Relaxed structures: P21/c As2S3(010) on P42/mnm MnF2(100)

2 cells of As2S3(010) on 6 of MnF2(100), with [100] along [01-2]; the film is strained by +2.2% and −4.5% in the plane and +0.2% along its normal. The learned potential PET-MAD placed the film on the substrate, for up to three pairs of terminations. DFT then relaxed up to 6 Å on each side of the interface, with the rest of the substrate held and the rest of the film rigid, and the same atoms of each slab alone.

The strained slab of P21/c As2S3(010) alone (32 As and 48 S atoms), relaxed in r2SCAN+rVV10:
80
Lattice="6.5793 4.8354 0 -6.5793 9.6708 0 0 0 30.72" pbc="T T F"
S -0.051 1.132 6.715
S 3.237 3.551 6.715
S -2.945 5.446 6.84
S 0.341 7.865 6.84
As -4.528 10.319 7.45
As -1.24 12.736 7.45
As -2.709 7.608 7.56
As 0.581 10.027 7.56
S 0.262 4.645 7.681
S 3.554 7.062 7.681
S -4.682 8.262 8.537
S -1.393 10.678 8.537
As -1.056 1.567 8.695
As 2.231 3.987 8.694
As -2.851 4.247 8.76
As 0.436 6.665 8.759
S 1.961 1.826 9.378
S 5.253 4.242 9.38
S -1.677 7.175 9.527
S 1.614 9.593 9.526
S 0.094 4.155 11.516
S 3.384 6.573 11.516
S -3.545 9.475 11.697
S -0.255 11.893 11.697
As -2.016 4.625 12.284
As 1.273 7.042 12.284
As -3.816 7.318 12.396
As -0.526 9.736 12.396
S -0.186 0.615 12.52
S 3.104 3.033 12.52
S -1.838 6.653 13.377
S 1.452 9.071 13.377
As 1.123 3.693 13.498
As 4.413 6.111 13.498
As -3.659 10.676 13.613
As -0.369 13.094 13.613
S -1.886 3.426 14.204
S 1.404 5.844 14.204
S -4.837 7.79 14.38
S -1.548 10.207 14.38
S -0.191 1.054 16.347
S 3.099 3.472 16.347
S -3.134 5.407 16.518
S 0.155 7.824 16.518
As -4.654 10.255 17.111
As -1.364 12.672 17.111
As -2.852 7.56 17.214
As 0.438 9.978 17.214
S 0.099 4.591 17.351
S 3.389 7.009 17.351
S -4.827 8.22 18.199
S -1.537 10.638 18.199
As 2.078 3.935 18.332
As 5.368 6.353 18.332
As 0.277 6.63 18.435
As 3.567 9.047 18.435
S 1.792 1.784 19.025
S 5.081 4.202 19.025
S -1.838 7.095 19.203
S 1.451 9.512 19.203
S -0.066 4.091 21.206
S 3.223 6.509 21.206
S -3.718 9.44 21.343
S -0.428 11.858 21.343
As -2.194 4.586 21.966
As 1.096 7.003 21.966
As -3.993 7.27 22.025
As -0.704 9.687 22.025
S -0.361 0.583 22.224
S 2.929 3.001 22.224
S -2.013 6.62 23.02
S 1.276 9.037 23.02
As 0.943 3.643 23.182
As 4.232 6.061 23.182
As -3.818 10.599 23.278
As -0.528 13.017 23.278
S -2.087 3.394 23.889
S 1.202 5.812 23.889
S -4.988 7.712 24.004
S -1.698 10.13 24.004
